Relaxed structures from a DFT study of C substituting for Si at the coincidence interface of Si-terminated CoSi2(111) with N-terminated WC-type TaN(0001)

They can include metastable forms and reference structures, such as a clean host or a free molecule. Learned potentials proposed many of the starting structures, and made any amorphous part.

A slab (CCo35N48Si69Ta36), relaxed in r2SCAN with the first 45 atoms held:
189
Lattice="9.3964 3.255 0 -7.5171 6.51 0 0 0 36.38" pbc="T T F"
Ta 7.834 2.741 13.385
Ta 1.243 6.477 13.397
Ta -1.62 7.061 13.447
Ta -4.402 7.584 13.423
Ta 0.34 1.654 13.502
Ta 5.021 3.206 13.506
Ta 2.19 3.766 13.502
Ta -0.641 4.386 13.514
Ta -3.502 4.877 13.504
Ta 6.88 5.431 13.491
Ta 4.037 5.917 13.502
Ta 3.084 8.672 13.487
N -1.221 1.073 14.719
N 1.466 8.096 14.665
N -2.223 3.815 14.759
N 5.325 4.849 14.752
N -0.349 6.086 14.77
N -5.903 7.038 14.83
N 4.295 7.526 14.759
N -1.121 8.677 14.821
N 3.455 2.626 14.873
N 0.604 3.313 14.901
N 2.375 5.402 14.858
N -3.159 6.54 14.853
Si 0.085 7.573 15.648
Si -4.241 7.507 15.932
Si 1.646 4.193 16.083
Si -0.588 0.895 16.301
Si -2.207 4.074 16.448
Si 5.314 4.475 16.415
Si 3.679 7.435 16.369
Co -2.213 6.383 16.715
Co -6.064 6.495 16.767
Co 6.92 2.899 16.895
Co 3.489 3.047 16.857
Co 1.75 6.306 16.904
Co -0.223 3.015 17.001
Co 5.385 6.49 17.513
Si -0.274 5.268 17.642
Si -4.089 5.486 17.621
Si 1.522 8.485 17.634
Si -2.158 1.924 17.802
Si 5.203 1.877 17.822
Si 1.625 2.029 17.787
Si 3.479 5.184 17.825
N 1.542 0.548 6.513
N 6.242 2.172 6.504
N 3.427 2.716 6.516
N 0.609 3.262 6.521
N -2.211 3.803 6.524
N 8.124 4.349 6.513
N 5.307 4.887 6.523
N 2.492 5.427 6.514
N -0.333 5.969 6.507
N -3.156 6.51 6.512
N 4.364 7.598 6.52
N 1.545 8.142 6.5
Ta 3.112 1.078 7.578
Ta 0.295 1.626 7.587
Ta 7.812 2.709 7.565
Ta 4.995 3.249 7.584
Ta 2.177 3.792 7.588
Ta -0.644 4.336 7.591
Ta -3.465 4.875 7.592
Ta 6.874 5.423 7.594
Ta 4.058 5.961 7.593
Ta 1.237 6.503 7.567
Ta -1.587 7.045 7.571
Ta 3.113 8.674 7.578
N 1.546 0.539 9.144
N 6.243 2.166 9.133
N 3.429 2.708 9.148
N 8.127 4.347 9.145
N 2.493 5.413 9.145
N -0.334 5.957 9.137
N -3.154 6.499 9.143
N 1.551 8.132 9.128
N 0.609 3.253 9.155
N -2.212 3.794 9.158
N 5.308 4.878 9.156
N 4.368 7.585 9.152
Ta 7.815 2.714 10.536
Ta 1.236 6.502 10.54
Ta -1.587 7.046 10.549
Ta 3.113 1.078 10.553
Ta 0.297 1.63 10.57
Ta 4.996 3.251 10.568
Ta 2.177 3.79 10.571
Ta -0.647 4.336 10.576
Ta -3.468 4.873 10.576
Ta 6.873 5.427 10.578
Ta 4.056 5.958 10.578
Ta 3.114 8.674 10.558
N 1.54 0.534 12.001
N -1.255 1.105 11.991
N 6.249 2.165 11.976
N 3.439 2.707 12.006
N 0.612 3.267 12.024
N -2.214 3.808 12.03
N 5.311 4.867 12.024
N 2.49 5.401 11.996
N -0.342 5.971 11.979
N -3.158 6.495 11.992
N 4.35 7.582 12.02
N 1.55 8.13 11.952
Si 7.141 2.967 19.21
Si -6 6.288 19.152
Si -2.169 6.252 19.15
Si 1.558 6.27 19.192
Si -0.306 3.005 19.266
Si 3.427 3.011 19.251
Si 5.274 6.149 19.614
Co -4.088 5.134 19.864
Co 1.532 8.437 19.931
Co 1.573 1.893 20.032
Co 5.274 1.871 20.042
Co -0.325 5.186 19.952
Co 3.375 5.138 20.097
Co 7.209 5.126 20.054
Si -0.301 0.811 20.789
Si -2.179 4.094 20.775
Si 1.504 4.061 20.81
Si -4.1 7.286 20.8
Si -0.332 7.335 20.778
Si 3.383 7.363 20.788
Si 5.298 4.01 20.851
Si 1.551 1.891 22.337
Si 5.297 1.882 22.348
Si -4.097 5.152 22.259
Si -0.336 5.165 22.293
Si 1.536 8.411 22.283
Si 7.176 5.141 22.355
Si 3.411 5.152 22.378
Co -0.338 0.796 23.079
Co -2.225 4.078 23.055
Co 1.529 4.068 23.097
Co 5.292 4.059 23.123
Co -4.093 7.294 23.096
Co -0.326 7.321 23.077
Co 3.421 7.349 23.079
Si -0.352 2.976 23.812
Si 5.295 6.247 23.846
Si 3.408 2.964 23.864
Si 7.179 2.971 23.854
Si -5.979 6.245 23.873
Si -2.204 6.23 23.857
Si 1.549 6.243 23.852
Si -0.357 0.791 25.376
Si -2.23 4.063 25.357
Si 1.535 4.056 25.384
Si 5.289 4.064 25.406
Si -4.063 7.315 25.403
Si -0.326 7.308 25.382
Si 3.416 7.36 25.392
Co -0.368 2.957 26.095
Co 3.413 2.981 26.181
Co 7.169 2.953 26.161
Co -2.175 6.204 26.18
Co 1.552 6.231 26.161
Co -5.973 6.287 26.191
Co 5.29 6.261 26.152
Si 1.521 1.945 26.95
Si 5.298 1.871 26.937
Si -0.292 5.108 26.925
Si 7.126 5.114 26.885
Si -4.093 5.173 26.934
Si 3.442 5.169 26.917
Si 1.549 8.41 26.924
Si -0.522 2.885 28.3
Si 1.591 6.23 28.447
Si 7.16 2.939 28.476
Si 3.446 3.01 28.46
Si -2.056 6.133 28.477
Si -5.992 6.349 28.485
Si 5.3 6.309 28.464
Co 3.42 5.147 29.227
Co 7.118 5.125 29.194
Co -4.072 5.306 29.225
Co -2.227 8.287 29.223
Co 1.568 8.408 29.202
Co 1.411 2.379 29.289
Co -0.009 4.821 29.253
C 1.83 4.242 29.449
Si 3.48 7.355 29.844
Si -0.351 0.814 29.855
Si 5.288 4.006 29.883
Si -2.24 4.071 29.871
Si -0.277 7.215 29.878
Si -4.284 7.492 29.909

A slab (CCo35N48Si69Ta36), relaxed in r2SCAN with the first 45 atoms held:
189
Lattice="9.3964 3.255 0 -7.5171 6.51 0 0 0 36.38" pbc="T T F"
Ta 7.834 2.741 13.385
Ta 1.243 6.477 13.397
Ta -1.62 7.061 13.447
Ta -4.402 7.584 13.423
Ta 0.34 1.654 13.502
Ta 5.021 3.206 13.506
Ta 2.19 3.766 13.502
Ta -0.641 4.386 13.514
Ta -3.502 4.877 13.504
Ta 6.88 5.431 13.491
Ta 4.037 5.917 13.502
Ta 3.084 8.672 13.487
N -1.221 1.073 14.719
N 1.466 8.096 14.665
N -2.223 3.815 14.759
N 5.325 4.849 14.752
N -0.349 6.086 14.77
N -5.903 7.038 14.83
N 4.295 7.526 14.759
N -1.121 8.677 14.821
N 3.455 2.626 14.873
N 0.604 3.313 14.901
N 2.375 5.402 14.858
N -3.159 6.54 14.853
Si 0.085 7.573 15.648
Si -4.241 7.507 15.932
Si 1.646 4.193 16.083
Si -0.588 0.895 16.301
Si -2.207 4.074 16.448
Si 5.314 4.475 16.415
Si 3.679 7.435 16.369
Co -2.213 6.383 16.715
Co -6.064 6.495 16.767
Co 6.92 2.899 16.895
Co 3.489 3.047 16.857
Co 1.75 6.306 16.904
Co -0.223 3.015 17.001
Co 5.385 6.49 17.513
Si -0.274 5.268 17.642
Si -4.089 5.486 17.621
Si 1.522 8.485 17.634
Si -2.158 1.924 17.802
Si 5.203 1.877 17.822
Si 1.625 2.029 17.787
Si 3.479 5.184 17.825
N 1.542 0.548 6.513
N 6.242 2.172 6.504
N 3.427 2.716 6.516
N 0.609 3.262 6.521
N -2.211 3.803 6.524
N 8.124 4.349 6.513
N 5.307 4.887 6.523
N 2.492 5.427 6.514
N -0.333 5.969 6.507
N -3.156 6.51 6.512
N 4.364 7.598 6.52
N 1.545 8.142 6.5
Ta 3.112 1.078 7.578
Ta 0.295 1.626 7.587
Ta 7.812 2.709 7.564
Ta 4.995 3.249 7.584
Ta 2.177 3.792 7.588
Ta -0.644 4.336 7.591
Ta -3.465 4.875 7.592
Ta 6.874 5.423 7.594
Ta 4.058 5.961 7.593
Ta 1.237 6.503 7.567
Ta -1.587 7.045 7.571
Ta 3.113 8.674 7.578
N 1.546 0.539 9.144
N 6.243 2.166 9.133
N 3.429 2.708 9.148
N 8.127 4.347 9.145
N 2.493 5.413 9.145
N -0.334 5.957 9.137
N -3.154 6.499 9.143
N 1.551 8.132 9.128
N 0.609 3.253 9.155
N -2.212 3.794 9.157
N 5.308 4.878 9.156
N 4.368 7.585 9.152
Ta 7.815 2.714 10.536
Ta 1.236 6.502 10.54
Ta -1.587 7.046 10.549
Ta 3.113 1.078 10.553
Ta 0.297 1.63 10.57
Ta 4.996 3.251 10.568
Ta 2.177 3.79 10.571
Ta -0.647 4.336 10.576
Ta -3.468 4.873 10.576
Ta 6.873 5.427 10.578
Ta 4.056 5.958 10.578
Ta 3.114 8.674 10.558
N 1.54 0.534 12.001
N -1.255 1.105 11.991
N 6.249 2.165 11.976
N 3.439 2.707 12.006
N 0.612 3.267 12.024
N -2.214 3.808 12.03
N 5.311 4.867 12.024
N 2.49 5.401 11.996
N -0.342 5.971 11.979
N -3.158 6.495 11.992
N 4.35 7.582 12.02
N 1.55 8.13 11.952
Si -2.169 6.251 19.15
Si 3.429 3.011 19.249
Si 7.143 2.967 19.211
Si -5.998 6.287 19.153
Si 1.559 6.27 19.193
Si -0.305 3.004 19.267
Si 5.278 6.146 19.615
Co -4.084 5.131 19.863
Co 1.535 8.437 19.933
Co 1.575 1.893 20.031
Co 5.276 1.871 20.04
Co -0.325 5.186 19.955
Co 3.377 5.137 20.093
Co 7.211 5.124 20.058
Si -0.298 0.811 20.793
Si 5.3 4.008 20.85
Si -2.176 4.09 20.784
Si 1.506 4.06 20.81
Si -4.098 7.282 20.793
Si -0.329 7.335 20.775
Si 3.386 7.36 20.786
Si 1.551 1.887 22.337
Si 5.3 1.881 22.345
Si -4.091 5.143 22.261
Si -0.337 5.159 22.299
Si 1.543 8.413 22.286
Si 3.411 5.145 22.374
Si 7.183 5.141 22.362
Co -0.332 0.801 23.085
Co -2.22 4.071 23.071
Co 1.526 4.06 23.096
Co 5.296 4.058 23.12
Co -4.091 7.287 23.083
Co -0.325 7.322 23.073
Co 3.426 7.34 23.074
Si 3.41 2.958 23.841
Si 7.186 2.974 23.85
Si 1.548 6.239 23.834
Si -0.348 2.975 23.852
Si -5.974 6.237 23.863
Si -2.202 6.229 23.852
Si 5.298 6.242 23.853
Si -0.333 0.806 25.387
Si -2.226 4.044 25.383
Si 1.545 4.063 25.387
Si 5.303 4.056 25.406
Si -4.07 7.301 25.39
Si -0.329 7.319 25.376
Si 3.424 7.341 25.385
Co 3.423 2.963 26.135
Co 1.545 6.242 26.131
Co -0.336 2.97 26.157
Co 7.185 2.969 26.152
Co -2.185 6.207 26.166
Co 5.275 6.224 26.168
Co -5.96 6.253 26.177
Si 1.555 1.902 26.945
Si 5.314 1.871 26.926
Si -4.083 5.138 26.933
Si -0.307 5.136 26.94
Si 3.403 5.131 26.932
Si 7.157 5.136 26.909
Si 1.553 8.423 26.928
Si -0.376 2.944 28.412
Si 3.497 2.95 28.401
Si 1.573 6.325 28.394
Si 7.184 2.982 28.456
Si -2.139 6.189 28.48
Si 5.23 6.184 28.483
Si -5.943 6.289 28.49
Co 5.322 1.858 29.21
Co -4.059 5.124 29.209
Co 3.299 5.082 29.222
Co 7.163 5.157 29.191
Co 1.568 8.45 29.22
Co 1.579 2.081 29.282
Co -0.11 5.066 29.277
C 1.063 3.759 29.592
Si -0.319 0.847 29.888
Si -2.163 4.073 29.868
Si 5.305 4.056 29.864
Si -4.084 7.294 29.856
Si -0.313 7.316 29.874
Si 3.447 7.329 29.855

A slab (CCo35N48Si69Ta36), relaxed in r2SCAN with the first 45 atoms held:
189
Lattice="9.3964 3.255 0 -7.5171 6.51 0 0 0 36.38" pbc="T T F"
Ta 7.834 2.741 13.385
Ta 1.243 6.477 13.397
Ta -1.62 7.061 13.447
Ta -4.402 7.584 13.423
Ta 0.34 1.654 13.502
Ta 5.021 3.206 13.506
Ta 2.19 3.766 13.502
Ta -0.641 4.386 13.514
Ta -3.502 4.877 13.504
Ta 6.88 5.431 13.491
Ta 4.037 5.917 13.502
Ta 3.084 8.672 13.487
N -1.221 1.073 14.719
N 1.466 8.096 14.665
N -2.223 3.815 14.759
N 5.325 4.849 14.752
N -0.349 6.086 14.77
N -5.903 7.038 14.83
N 4.295 7.526 14.759
N -1.121 8.677 14.821
N 3.455 2.626 14.873
N 0.604 3.313 14.901
N 2.375 5.402 14.858
N -3.159 6.54 14.853
Si 0.085 7.573 15.648
Si -4.241 7.507 15.932
Si 1.646 4.193 16.083
Si -0.588 0.895 16.301
Si -2.207 4.074 16.448
Si 5.314 4.475 16.415
Si 3.679 7.435 16.369
Co -2.213 6.383 16.715
Co -6.064 6.495 16.767
Co 6.92 2.899 16.895
Co 3.489 3.047 16.857
Co 1.75 6.306 16.904
Co -0.223 3.015 17.001
Co 5.385 6.49 17.513
Si -0.274 5.268 17.642
Si -4.089 5.486 17.621
Si 1.522 8.485 17.634
Si -2.158 1.924 17.802
Si 5.203 1.877 17.822
Si 1.625 2.029 17.787
Si 3.479 5.184 17.825
N 1.542 0.548 6.512
N 6.242 2.172 6.504
N 3.427 2.716 6.516
N 0.609 3.262 6.521
N -2.211 3.803 6.524
N 8.124 4.349 6.513
N 5.307 4.887 6.523
N 2.492 5.427 6.514
N -0.333 5.969 6.507
N -3.156 6.51 6.512
N 4.364 7.598 6.519
N 1.545 8.142 6.5
Ta 3.112 1.078 7.578
Ta 0.295 1.626 7.586
Ta 7.812 2.709 7.564
Ta 4.995 3.249 7.584
Ta 2.177 3.792 7.587
Ta -0.644 4.336 7.591
Ta -3.465 4.875 7.592
Ta 6.874 5.423 7.594
Ta 4.058 5.961 7.593
Ta 1.237 6.503 7.567
Ta -1.587 7.045 7.571
Ta 3.113 8.674 7.578
N 1.546 0.539 9.144
N 6.243 2.166 9.133
N 3.429 2.708 9.148
N 8.127 4.347 9.144
N 2.493 5.413 9.145
N -0.334 5.957 9.137
N -3.154 6.499 9.143
N 1.551 8.132 9.128
N 0.609 3.253 9.154
N -2.212 3.794 9.157
N 5.308 4.878 9.156
N 4.368 7.585 9.152
Ta 7.815 2.714 10.536
Ta 1.236 6.502 10.54
Ta -1.587 7.046 10.549
Ta 3.113 1.078 10.553
Ta 0.297 1.63 10.57
Ta 4.996 3.251 10.568
Ta 2.177 3.79 10.571
Ta -0.647 4.336 10.576
Ta -3.468 4.873 10.576
Ta 6.873 5.427 10.578
Ta 4.056 5.958 10.577
Ta 3.114 8.673 10.558
N 1.54 0.534 12.001
N -1.255 1.105 11.99
N 6.249 2.165 11.976
N 3.439 2.707 12.006
N 0.612 3.267 12.024
N -2.214 3.808 12.03
N 5.311 4.867 12.024
N 2.49 5.401 11.996
N -0.342 5.971 11.979
N -3.158 6.495 11.992
N 4.35 7.582 12.02
N 1.55 8.13 11.952
Si -2.169 6.254 19.15
Si 7.145 2.971 19.211
Si -5.996 6.286 19.154
Si 1.558 6.269 19.192
Si -0.309 3.006 19.267
Si 3.427 3.016 19.252
Si 5.277 6.151 19.617
Co -4.079 5.134 19.87
Co 1.539 8.437 19.929
Co 1.572 1.894 20.023
Co 5.276 1.879 20.037
Co -0.329 5.186 19.951
Co 3.376 5.143 20.098
Co 7.206 5.126 20.062
Si -0.299 0.813 20.788
Si -2.175 4.088 20.797
Si 1.504 4.062 20.806
Si -4.1 7.289 20.789
Si -0.329 7.338 20.763
Si 3.389 7.365 20.798
Si 5.294 4.014 20.863
Si 1.546 1.897 22.321
Si 5.294 1.882 22.337
Si -4.069 5.144 22.264
Si -0.329 5.167 22.287
Si 1.54 8.422 22.275
Si 7.16 5.129 22.364
Si 3.406 5.176 22.379
Co -0.341 0.808 23.082
Co -2.192 4.054 23.098
Co 1.528 4.072 23.096
Co 5.26 4.053 23.149
Co -4.096 7.297 23.078
Co -0.325 7.329 23.054
Co 3.434 7.375 23.099
Si 7.164 2.972 23.833
Si -2.194 6.227 23.817
Si 5.299 6.248 23.841
Si 1.55 6.265 23.825
Si -0.329 2.97 23.872
Si 3.393 2.96 23.875
Si -5.979 6.257 23.873
Si -0.405 0.781 25.336
Si 1.546 4.141 25.342
Si -4.045 7.277 25.336
Si -2.151 4.011 25.41
Si 5.218 4.031 25.436
Si -0.335 7.32 25.36
Si 3.436 7.404 25.409
Co 7.135 2.973 26.136
Co -2.19 6.197 26.123
Co 5.304 6.234 26.142
Co 1.564 6.28 26.13
Co -0.123 2.862 26.231
Co 3.207 2.853 26.235
Co -5.987 6.471 26.235
C 1.548 1.881 26.3
Si 5.283 1.869 26.907
Si -0.308 5.147 26.903
Si 7.183 5.144 26.908
Si -4.091 5.15 26.904
Si 3.417 5.153 26.907
Si 1.53 8.427 26.91
Co 1.543 1.892 28.161
Si 7.159 2.961 28.435
Si -2.19 6.223 28.428
Si 5.303 6.233 28.447
Si 1.54 6.261 28.43
Si -0.409 3.025 28.482
Si 3.498 3.019 28.487
Si -5.98 6.146 28.488
Co -2.198 1.912 29.207
Co 5.291 1.903 29.208
Co -0.342 5.135 29.203
Co 3.431 5.126 29.208
Co -4.118 5.154 29.203
Co 1.556 8.404 29.212
Si -0.322 0.817 29.665
Si 1.543 4.05 29.663
Si -4.11 7.325 29.662
Si -2.255 4.085 29.865
Si 5.338 4.088 29.866
Si -0.339 7.318 29.865
Si 3.424 7.275 29.867

A slab (CCo35N48Si69Ta36), relaxed in r2SCAN with the first 45 atoms held:
189
Lattice="9.3964 3.255 0 -7.5171 6.51 0 0 0 36.38" pbc="T T F"
Ta 7.834 2.741 13.385
Ta 1.243 6.477 13.397
Ta -1.62 7.061 13.447
Ta -4.402 7.584 13.423
Ta 0.34 1.654 13.502
Ta 5.021 3.206 13.506
Ta 2.19 3.766 13.502
Ta -0.641 4.386 13.514
Ta -3.502 4.877 13.504
Ta 6.88 5.431 13.491
Ta 4.037 5.917 13.502
Ta 3.084 8.672 13.487
N -1.221 1.073 14.719
N 1.466 8.096 14.665
N -2.223 3.815 14.759
N 5.325 4.849 14.752
N -0.349 6.086 14.77
N -5.903 7.038 14.83
N 4.295 7.526 14.759
N -1.121 8.677 14.821
N 3.455 2.626 14.873
N 0.604 3.313 14.901
N 2.375 5.402 14.858
N -3.159 6.54 14.853
Si 0.085 7.573 15.648
Si -4.241 7.507 15.932
Si 1.646 4.193 16.083
Si -0.588 0.895 16.301
Si -2.207 4.074 16.448
Si 5.314 4.475 16.415
Si 3.679 7.435 16.369
Co -2.213 6.383 16.715
Co -6.064 6.495 16.767
Co 6.92 2.899 16.895
Co 3.489 3.047 16.857
Co 1.75 6.306 16.904
Co -0.223 3.015 17.001
Co 5.385 6.49 17.513
Si -0.274 5.268 17.642
Si -4.089 5.486 17.621
Si 1.522 8.485 17.634
Si -2.158 1.924 17.802
Si 5.203 1.877 17.822
Si 1.625 2.029 17.787
Si 3.479 5.184 17.825
N 1.542 0.548 6.513
N 6.242 2.172 6.504
N 3.427 2.716 6.516
N 0.609 3.262 6.521
N -2.211 3.803 6.524
N 8.124 4.349 6.513
N 5.307 4.887 6.523
N 2.492 5.427 6.514
N -0.333 5.969 6.507
N -3.156 6.51 6.512
N 4.364 7.598 6.52
N 1.545 8.142 6.5
Ta 3.112 1.078 7.578
Ta 0.295 1.626 7.587
Ta 7.812 2.709 7.565
Ta 4.995 3.249 7.584
Ta 2.177 3.792 7.588
Ta -0.644 4.336 7.591
Ta -3.465 4.875 7.592
Ta 6.874 5.423 7.594
Ta 4.058 5.961 7.593
Ta 1.237 6.503 7.567
Ta -1.587 7.045 7.571
Ta 3.113 8.674 7.578
N 1.546 0.539 9.144
N 6.243 2.166 9.133
N 3.429 2.708 9.148
N 8.127 4.347 9.144
N 2.493 5.413 9.145
N -0.334 5.957 9.137
N -3.154 6.499 9.143
N 1.551 8.132 9.128
N 0.609 3.253 9.154
N -2.212 3.794 9.157
N 5.308 4.878 9.156
N 4.368 7.585 9.152
Ta 7.815 2.714 10.536
Ta 1.236 6.502 10.54
Ta -1.587 7.046 10.549
Ta 3.113 1.078 10.553
Ta 0.297 1.63 10.57
Ta 4.996 3.251 10.568
Ta 2.177 3.79 10.571
Ta -0.647 4.337 10.576
Ta -3.468 4.873 10.576
Ta 6.873 5.427 10.578
Ta 4.056 5.958 10.577
Ta 3.114 8.674 10.558
N 1.54 0.534 12.001
N -1.255 1.105 11.991
N 6.249 2.165 11.976
N 3.439 2.707 12.006
N 0.612 3.267 12.024
N -2.214 3.808 12.03
N 5.311 4.867 12.024
N 2.49 5.401 11.996
N -0.342 5.971 11.979
N -3.158 6.495 11.992
N 4.35 7.582 12.02
N 1.55 8.13 11.952
Si 3.431 3.012 19.25
Si 7.148 2.97 19.212
Si -5.997 6.286 19.15
Si -2.169 6.256 19.153
Si 1.558 6.265 19.196
Si -0.308 3.006 19.266
Si 5.277 6.149 19.615
Co -4.083 5.135 19.861
Co 1.541 8.432 19.932
Co 1.574 1.894 20.024
Co 5.281 1.882 20.045
Co -0.332 5.184 19.96
Co 3.378 5.131 20.096
Co 7.211 5.128 20.058
Si -0.299 0.809 20.779
Si -2.182 4.089 20.804
Si 1.502 4.059 20.806
Si -4.095 7.286 20.777
Si -0.327 7.336 20.771
Si 3.392 7.355 20.795
Si 5.302 4.018 20.877
Si 1.545 1.895 22.326
Si -4.089 5.149 22.25
Si -0.346 5.154 22.304
Si 1.561 8.406 22.282
Si 5.307 1.911 22.353
Si 3.414 5.143 22.372
Si 7.179 5.144 22.357
Co -0.341 0.802 23.065
Co -2.24 4.06 23.107
Co 1.527 4.063 23.096
Co -4.091 7.304 23.056
Co -0.312 7.331 23.061
Co 3.451 7.323 23.089
Co 5.3 4.098 23.176
Si -5.975 6.239 23.816
Si -2.196 6.248 23.802
Si 1.548 6.24 23.835
Si -0.347 2.969 23.855
Si 3.413 2.969 23.855
Si 7.19 2.972 23.865
Si 5.302 6.252 23.957
Si -4.086 7.356 25.346
Si -0.347 0.786 25.361
Si -2.203 4.038 25.398
Si 1.523 4.029 25.377
Si 5.306 4.101 25.448
Si -0.305 7.322 25.372
Si 3.437 7.305 25.373
Co -5.991 6.234 26.108
Co -2.185 6.239 26.086
Co 1.568 6.213 26.138
Co -0.339 2.935 26.168
Co 3.42 2.984 26.172
Co 7.157 2.983 26.177
Co 5.31 6.293 26.503
Si -4.08 5.287 26.731
Si 1.566 1.861 26.924
Si 5.292 1.853 26.939
Si -0.313 5.132 26.876
Si 3.384 5.112 26.861
Si 1.526 8.384 26.908
Si 7.225 5.114 26.961
C 5.977 6.21 28.29
Si -5.973 6.133 28.402
Si -2.175 6.077 28.384
Si 1.658 6.14 28.439
Si -0.276 2.84 28.458
Si 7.165 2.865 28.47
Si 3.51 3.042 28.492
Co -4.067 4.663 28.875
Co 4.363 5.492 28.871
Co 1.645 1.777 29.22
Co -0.223 5.066 29.168
Co -2.272 8.193 29.243
Co 1.552 8.315 29.2
Co 7.084 5.057 29.255
Si -4.08 6.959 29.722
Si -2.076 3.989 29.794
Si -0.331 7.227 29.793
Si 3.386 7.3 29.83
Si -0.325 0.725 29.861
Si 1.491 3.888 29.888
Si 5.396 3.74 29.997

A slab (CCo35N48Si69Ta36), relaxed in r2SCAN with the first 45 atoms held:
189
Lattice="9.3964 3.255 0 -7.5171 6.51 0 0 0 36.38" pbc="T T F"
Ta 7.834 2.741 13.385
Ta 1.243 6.477 13.397
Ta -1.62 7.061 13.447
Ta -4.402 7.584 13.423
Ta 0.34 1.654 13.502
Ta 5.021 3.206 13.506
Ta 2.19 3.766 13.502
Ta -0.641 4.386 13.514
Ta -3.502 4.877 13.504
Ta 6.88 5.431 13.491
Ta 4.037 5.917 13.502
Ta 3.084 8.672 13.487
N -1.221 1.073 14.719
N 1.466 8.096 14.665
N -2.223 3.815 14.759
N 5.325 4.849 14.752
N -0.349 6.086 14.77
N -5.903 7.038 14.83
N 4.295 7.526 14.759
N -1.121 8.677 14.821
N 3.455 2.626 14.873
N 0.604 3.313 14.901
N 2.375 5.402 14.858
N -3.159 6.54 14.853
Si 0.085 7.573 15.648
Si -4.241 7.507 15.932
Si 1.646 4.193 16.083
Si -0.588 0.895 16.301
Si -2.207 4.074 16.448
Si 5.314 4.475 16.415
Si 3.679 7.435 16.369
Co -2.213 6.383 16.715
Co -6.064 6.495 16.767
Co 6.92 2.899 16.895
Co 3.489 3.047 16.857
Co 1.75 6.306 16.904
Co -0.223 3.015 17.001
Co 5.385 6.49 17.513
Si -0.274 5.268 17.642
Si -4.089 5.486 17.621
Si 1.522 8.485 17.634
Si -2.158 1.924 17.802
Si 5.203 1.877 17.822
Si 1.625 2.029 17.787
Si 3.479 5.184 17.825
N 1.542 0.548 6.513
N 6.242 2.172 6.504
N 3.427 2.716 6.516
N 0.609 3.262 6.521
N -2.211 3.803 6.524
N 8.124 4.349 6.513
N 5.307 4.887 6.523
N 2.492 5.427 6.514
N -0.333 5.969 6.507
N -3.156 6.51 6.512
N 4.364 7.598 6.519
N 1.545 8.142 6.5
Ta 3.112 1.078 7.578
Ta 0.295 1.626 7.587
Ta 7.812 2.709 7.564
Ta 4.995 3.249 7.584
Ta 2.177 3.792 7.588
Ta -0.644 4.336 7.591
Ta -3.465 4.875 7.592
Ta 6.874 5.423 7.594
Ta 4.058 5.961 7.593
Ta 1.237 6.503 7.567
Ta -1.587 7.045 7.571
Ta 3.113 8.674 7.578
N 1.546 0.539 9.144
N 6.243 2.166 9.133
N 3.429 2.708 9.148
N 8.127 4.347 9.144
N 2.493 5.413 9.145
N -0.334 5.957 9.137
N -3.154 6.499 9.143
N 1.551 8.132 9.128
N 0.609 3.253 9.154
N -2.212 3.794 9.157
N 5.308 4.878 9.156
N 4.368 7.585 9.152
Ta 7.815 2.714 10.536
Ta 1.236 6.502 10.54
Ta -1.587 7.046 10.549
Ta 3.113 1.078 10.553
Ta 0.297 1.63 10.57
Ta 4.996 3.251 10.568
Ta 2.177 3.79 10.571
Ta -0.647 4.336 10.576
Ta -3.468 4.873 10.576
Ta 6.873 5.427 10.578
Ta 4.056 5.958 10.577
Ta 3.114 8.673 10.558
N 1.54 0.534 12.001
N -1.255 1.105 11.991
N 6.249 2.165 11.976
N 3.439 2.707 12.006
N 0.612 3.267 12.024
N -2.214 3.808 12.03
N 5.311 4.867 12.024
N 2.49 5.401 11.996
N -0.342 5.971 11.979
N -3.158 6.495 11.992
N 4.35 7.582 12.02
N 1.55 8.13 11.952
Si -2.163 6.247 19.147
Si 3.425 3.01 19.25
Si 7.146 2.969 19.21
Si -5.994 6.288 19.155
Si 1.561 6.275 19.194
Si -0.304 3.005 19.269
Si 5.278 6.141 19.615
Co -4.077 5.125 19.86
Co 1.539 8.448 19.938
Co 1.571 1.893 20.034
Co 5.278 1.869 20.033
Co -0.319 5.185 19.953
Co 3.371 5.132 20.097
Co 7.214 5.119 20.058
Si -0.299 0.817 20.825
Si 5.299 4.005 20.845
Si -2.17 4.082 20.793
Si 1.506 4.057 20.838
Si -4.097 7.278 20.776
Si -0.324 7.338 20.765
Si 3.387 7.36 20.775
Si 1.548 1.887 22.334
Si 5.298 1.877 22.335
Si -4.071 5.132 22.252
Si -0.328 5.16 22.29
Si 1.55 8.437 22.294
Si 3.397 5.124 22.379
Si 7.183 5.133 22.355
Co -0.33 0.838 23.149
Co 1.505 4.04 23.147
Co 5.294 4.046 23.113
Co -2.191 4.053 23.085
Co -4.1 7.283 23.057
Co -0.317 7.328 23.055
Co 3.438 7.336 23.053
Si -2.203 6.231 23.804
Si 1.559 6.248 23.806
Si 5.3 6.231 23.833
Si 3.413 2.943 23.859
Si 7.186 2.974 23.859
Si -5.971 6.223 23.857
Si -0.346 2.983 23.967
Si -0.324 7.347 25.345
Si -0.333 0.834 25.435
Si -2.204 4.037 25.372
Si 1.552 4.023 25.42
Si 5.286 4.015 25.387
Si -4.103 7.284 25.356
Si 3.452 7.312 25.367
Co -2.228 6.222 26.098
Co 1.574 6.227 26.091
Co 5.325 6.202 26.137
Co 3.42 2.921 26.173
Co 7.187 2.972 26.175
Co -5.999 6.23 26.17
Co -0.334 3.023 26.503
Si -0.322 5.273 26.733
Si 5.327 1.849 26.92
Si -4.112 5.119 26.898
Si 3.446 5.121 26.876
Si 7.14 5.099 26.863
Si 1.538 8.35 26.94
Si 1.585 1.847 26.962
C 0.336 2.942 28.29
Si -2.212 6.122 28.395
Si 1.586 6.064 28.386
Si 5.417 6.129 28.439
Si 3.483 2.829 28.459
Si 7.272 3.032 28.494
Si -5.989 6.11 28.465
Co -1.277 2.225 28.871
Co -0.308 4.653 28.877
Co -4.084 5.051 29.19
Co 3.539 5.054 29.168
Co 1.49 8.182 29.243
Co -2.11 8.275 29.216
Co 1.447 1.79 29.253
Si -0.32 6.947 29.723
Si -2.253 4.037 29.828
Si 1.683 3.977 29.796
Si 3.431 7.216 29.789
Si 5.253 3.876 29.884
Si -4.081 7.224 29.856
Si -0.239 0.474 29.998
